Relaxed point defects in N9B9As8Si4Ge4 (P3m1)

Each is one defect in a periodic cell, named by the atoms that it adds and removes. Nearby atoms may have rearranged, and its site needn't be the most stable one. Unless it was free, the lattice is the bulk crystal's, which may come from another functional.

One N vacancy (As24B27Ge12N26Si12), relaxed in r2SCAN:
101
Lattice="0 0 12.1115 11.2228 6.4795 0 -11.2228 6.4795 0" pbc="T T T"
As 0 0 3.776
As -5.615 3.242 3.769
As -1.868 3.241 3.771
As 1.868 3.241 3.771
As 5.615 3.242 3.769
As -7.482 6.477 3.771
As -3.741 6.479 3.783
As 0 6.475 3.769
As 3.741 6.479 3.783
As 7.482 6.477 3.771
As -1.873 9.72 3.771
As 1.873 9.72 3.771
Si -3.742 2.161 4.799
Si 0 2.166 4.805
Si 3.742 2.161 4.799
Si -9.347 5.396 4.805
Si -5.615 5.397 4.807
Si -1.866 5.398 4.807
Si 1.866 5.398 4.807
Si 5.615 5.397 4.807
Si 9.347 5.396 4.805
Si -3.742 8.644 4.807
Si 0 8.638 4.799
Si 3.742 8.644 4.807
Ge -3.742 2.161 7.202
Ge 0 2.165 7.206
Ge 3.742 2.161 7.202
Ge -9.348 5.397 7.206
Ge -5.614 5.397 7.205
Ge -1.867 5.399 7.205
Ge 1.867 5.399 7.205
Ge 5.614 5.397 7.205
Ge 9.348 5.397 7.206
Ge -3.742 8.642 7.205
Ge 0 8.638 7.202
Ge 3.742 8.642 7.205
As 0 0 8.336
As -5.611 3.239 8.341
As -1.872 3.239 8.339
As 1.872 3.239 8.339
As 5.611 3.239 8.341
As -7.482 6.482 8.339
As -3.741 6.479 8.333
As 0 6.48 8.341
As 3.741 6.479 8.333
As 7.482 6.482 8.339
As -1.869 9.718 8.339
As 1.869 9.718 8.339
B -2.499 1.443 12.107
B 0 1.419 12.107
B 2.499 1.443 12.107
N -1.229 2.12 12.107
N 1.229 2.12 12.107
N -3.734 2.156 12.107
N 3.734 2.156 12.107
B -6.234 3.599 12.106
B -3.74 3.601 12.106
B -1.239 3.591 12.106
B 1.239 3.591 12.106
B 3.74 3.601 12.106
B 6.234 3.599 12.106
N -7.491 4.325 12.106
N -4.988 4.32 12.106
N -2.486 4.308 12.106
N 0 4.309 12.106
N 2.486 4.308 12.106
N 4.988 4.32 12.106
N 7.491 4.325 12.106
B -9.993 5.77 12.107
B -7.493 5.757 12.106
B -4.991 5.761 12.106
B -2.494 5.756 12.106
B 0 5.761 12.106
B 2.494 5.756 12.106
B 4.991 5.761 12.106
B 7.493 5.757 12.106
B 9.993 5.77 12.107
N -8.773 6.484 12.107
N -6.249 6.479 12.106
N -3.741 6.479 12.105
N -1.247 6.479 12.106
N 1.247 6.479 12.106
N 3.741 6.479 12.105
N 6.249 6.479 12.106
N 8.773 6.484 12.107
B -6.234 7.918 12.106
B -3.738 7.921 12.106
B -1.249 7.92 12.106
B 1.249 7.92 12.106
B 3.738 7.921 12.106
B 6.234 7.918 12.106
N -4.988 8.639 12.106
N 0 8.647 12.107
N 4.988 8.639 12.106
N -2.488 8.652 12.106
N 2.488 8.652 12.106
B -2.49 10.09 12.106
B 0 10.074 12.107
B 2.49 10.09 12.106
N -1.221 10.835 12.107
N 1.221 10.835 12.107
